Relaxed structures: I41/amd Sn(110) on P4/mmm MnAl(001)

5 cells of Sn(110) on 8 of MnAl(001), with [1-10] along [1-10]; the film is strained by −0.9% and −4.4% in the plane and +2.5% along its normal. The learned potential PET-MAD placed the film on the substrate, for up to three pairs of terminations. DFT then relaxed up to 6 Å on each side of the interface, with the rest of the substrate held and the rest of the film rigid, and the same atoms of each slab alone.

The interface (Al32Mn32Sn30), relaxed in r2SCAN+rVV10:
94
Lattice="-5.5807 5.5807 0 -2.7903 -8.371 0 0 0 38.4" pbc="T T F"
Al -4.186 -4.185 6.656
Al -1.395 -4.186 6.656
Al -6.976 -1.395 6.656
Al -4.186 -1.395 6.656
Al -1.395 -1.395 6.656
Al -4.186 1.395 6.656
Al -1.395 1.395 6.656
Al -4.185 4.186 6.656
Mn -2.79 -5.581 8.417
Mn -5.581 -2.79 8.417
Mn -2.79 -2.79 8.417
Mn -5.581 0 8.417
Mn -2.79 0 8.417
Mn 0 0 8.417
Mn -5.581 2.79 8.417
Mn -2.79 2.79 8.417
Al -4.186 -4.185 10.177
Al -1.395 -4.186 10.177
Al -6.976 -1.395 10.177
Al -4.186 -1.395 10.177
Al -1.395 -1.395 10.177
Al -4.186 1.395 10.177
Al -1.395 1.395 10.177
Al -4.185 4.186 10.177
Mn -2.79 -5.581 11.937
Mn -5.581 -2.79 11.937
Mn -2.79 -2.79 11.937
Mn -5.581 0 11.937
Mn -2.79 0 11.937
Mn 0 0 11.937
Mn -5.581 2.79 11.937
Mn -2.79 2.79 11.937
Al -4.186 -4.185 13.697
Al -1.395 -4.186 13.697
Al -6.976 -1.395 13.697
Al -4.186 -1.395 13.697
Al -1.395 -1.395 13.697
Al -4.186 1.395 13.697
Al -1.395 1.395 13.697
Al -4.185 4.186 13.697
Mn -2.787 -5.575 15.473
Mn -5.577 -2.788 15.469
Mn -2.792 -2.789 15.47
Mn -5.584 -0.002 15.468
Mn -2.798 -0.006 15.47
Mn -5.587 2.783 15.472
Mn -2.792 2.79 15.479
Mn -5.58 5.579 15.475
Al -4.18 -4.177 17.247
Al -6.97 -1.389 17.247
Al -1.406 -1.407 17.243
Al -4.197 1.382 17.248
Al -1.398 1.395 17.24
Al -4.189 4.183 17.245
Al -1.397 -4.188 17.273
Al -4.191 -1.395 17.277
Mn -2.808 -5.601 19.04
Mn -5.6 -2.807 19.034
Mn -2.78 0.01 19.032
Mn -0.011 -0.003 18.954
Mn -5.573 2.804 19.042
Mn -2.792 2.787 18.959
Mn -2.812 -2.772 19.09
Mn -5.566 -0.023 19.095
Sn -1.406 -4.195 20.998
Sn -4.466 -4.329 21.103
Sn -7.137 -1.684 21.09
Sn -1.277 -1.139 21.094
Sn -3.921 1.547 21.094
Sn -4.728 3.681 23.147
Sn -3.607 -6.35 23.203
Sn -5.251 -2.455 23.233
Sn -3.048 -0.219 23.285
Sn -6.865 1.397 23.815
Sn -4.854 -4.632 25.438
Sn -0.418 -0.202 25.426
Sn -2.643 -2.359 25.523
Sn -6.569 -0.907 25.532
Sn -4.253 1.575 25.466
Sn -2.701 -5.12 27.547
Sn -6.607 -3.446 27.547
Sn -4.375 -1.213 27.547
Sn -2.143 1.019 27.547
Sn -6.049 2.693 27.547
Sn -3.549 -3.175 29.709
Sn -7.455 -1.501 29.709
Sn -1.317 -0.943 29.709
Sn -5.223 0.731 29.709
Sn -2.991 2.963 29.709
Sn -3.825 -6.236 31.774
Sn -1.593 -4.003 31.774
Sn -5.499 -2.329 31.774
Sn -3.267 -0.097 31.774
Sn -4.941 3.809 31.774

The strained slab of I41/amd Sn(110) alone (Sn30), relaxed in r2SCAN+rVV10:
30
Lattice="-5.5807 5.5807 0 -2.7903 -8.371 0 0 0 24" pbc="T T F"
Sn -3.86 -4.117 6.76
Sn -7.766 -2.443 6.76
Sn -1.627 -1.885 6.76
Sn -5.534 -0.21 6.76
Sn -3.302 2.022 6.76
Sn -3.69 -6.474 8.754
Sn -1.458 -4.242 8.755
Sn -5.364 -2.568 8.754
Sn -3.132 -0.335 8.755
Sn -4.806 3.571 8.755
Sn -4.991 -4.83 10.959
Sn -2.759 -2.597 10.959
Sn -6.665 -0.923 10.959
Sn -0.527 -0.365 10.959
Sn -4.433 1.309 10.959
Sn -2.789 -5.228 13.027
Sn -6.696 -3.554 13.027
Sn -4.463 -1.322 13.027
Sn -2.231 0.91 13.027
Sn -6.138 2.585 13.027
Sn -3.637 -3.284 15.189
Sn -7.544 -1.61 15.189
Sn -1.405 -1.051 15.189
Sn -5.311 0.623 15.189
Sn -3.079 2.855 15.189
Sn -3.913 -6.344 17.255
Sn -1.681 -4.112 17.255
Sn -5.588 -2.438 17.255
Sn -3.355 -0.205 17.255
Sn -5.029 3.701 17.255

The interface (Al32Mn32Sn30), relaxed in r2SCAN+rVV10:
94
Lattice="-5.5807 5.5807 0 -2.7903 -8.371 0 0 0 38.4" pbc="T T F"
Mn -2.79 -5.581 6.544
Mn -5.581 -2.79 6.544
Mn -2.79 -2.79 6.544
Mn -5.581 0 6.544
Mn -2.79 0 6.544
Mn 0 0 6.544
Mn -5.581 2.79 6.544
Mn -2.79 2.79 6.544
Al -4.186 -4.185 8.304
Al -1.395 -4.186 8.304
Al -6.976 -1.395 8.304
Al -4.186 -1.395 8.304
Al -1.395 -1.395 8.304
Al -4.186 1.395 8.304
Al -1.395 1.395 8.304
Al -4.185 4.186 8.304
Mn -2.79 -5.581 10.064
Mn -5.581 -2.79 10.064
Mn -2.79 -2.79 10.064
Mn -5.581 0 10.064
Mn -2.79 0 10.064
Mn 0 0 10.064
Mn -5.581 2.79 10.064
Mn -2.79 2.79 10.064
Al -4.186 -4.185 11.824
Al -1.395 -4.186 11.824
Al -6.976 -1.395 11.824
Al -4.186 -1.395 11.824
Al -1.395 -1.395 11.824
Al -4.186 1.395 11.824
Al -1.395 1.395 11.824
Al -4.185 4.186 11.824
Mn -2.79 -5.581 13.585
Mn -5.581 -2.79 13.585
Mn -2.79 -2.79 13.585
Mn -5.581 0 13.585
Mn -2.79 0 13.585
Mn 0 0 13.585
Mn -5.581 2.79 13.585
Mn -2.79 2.79 13.585
Al -6.973 -4.183 15.345
Al -1.395 -4.186 15.343
Al -6.976 -1.393 15.35
Al -4.187 1.395 15.348
Al -4.189 -4.184 15.355
Al -4.186 -1.393 15.358
Al -1.396 -1.39 15.358
Al -1.396 1.395 15.355
Mn -2.792 -5.577 17.094
Mn -8.356 -2.788 17.129
Mn -5.584 -2.787 17.103
Mn -2.779 -2.8 17.118
Mn -5.596 0.008 17.137
Mn -2.803 0.017 17.098
Mn -5.571 2.784 17.085
Mn -2.801 2.793 17.134
Al -4.187 -6.971 18.78
Al -1.394 -4.167 18.822
Al -4.177 -1.399 18.762
Al -1.401 -1.357 18.821
Al -4.189 4.17 18.823
Al -4.187 -4.172 18.855
Al -6.986 -1.384 18.884
Al -4.191 1.374 18.895
Sn -5.715 2.877 21.026
Sn -2.569 -5.059 21.178
Sn -6.335 -3.015 21.234
Sn -4.089 -0.949 21.409
Sn -1.936 1.144 21.415
Sn -4.382 -3.963 23.317
Sn -2.042 -1.817 23.311
Sn -6.102 -0.044 23.301
Sn -2.672 -7.917 23.356
Sn -3.859 2.19 23.351
Sn -3.634 -5.994 25.443
Sn -5.264 -2.028 25.441
Sn -3.046 0.132 25.431
Sn -1.393 -3.768 25.47
Sn -4.719 4.093 25.471
Sn -5.538 -5.087 27.517
Sn -3.306 -2.855 27.517
Sn -7.212 -1.18 27.517
Sn -1.073 -0.622 27.517
Sn -4.98 1.052 27.517
Sn -2.479 -4.816 29.679
Sn -6.386 -3.142 29.679
Sn -4.154 -0.91 29.679
Sn -1.921 1.322 29.679
Sn -5.828 2.996 29.679
Sn -2.756 -7.877 31.744
Sn -4.43 -3.97 31.744
Sn -2.197 -1.738 31.744
Sn -6.104 -0.064 31.744
Sn -3.872 2.168 31.744
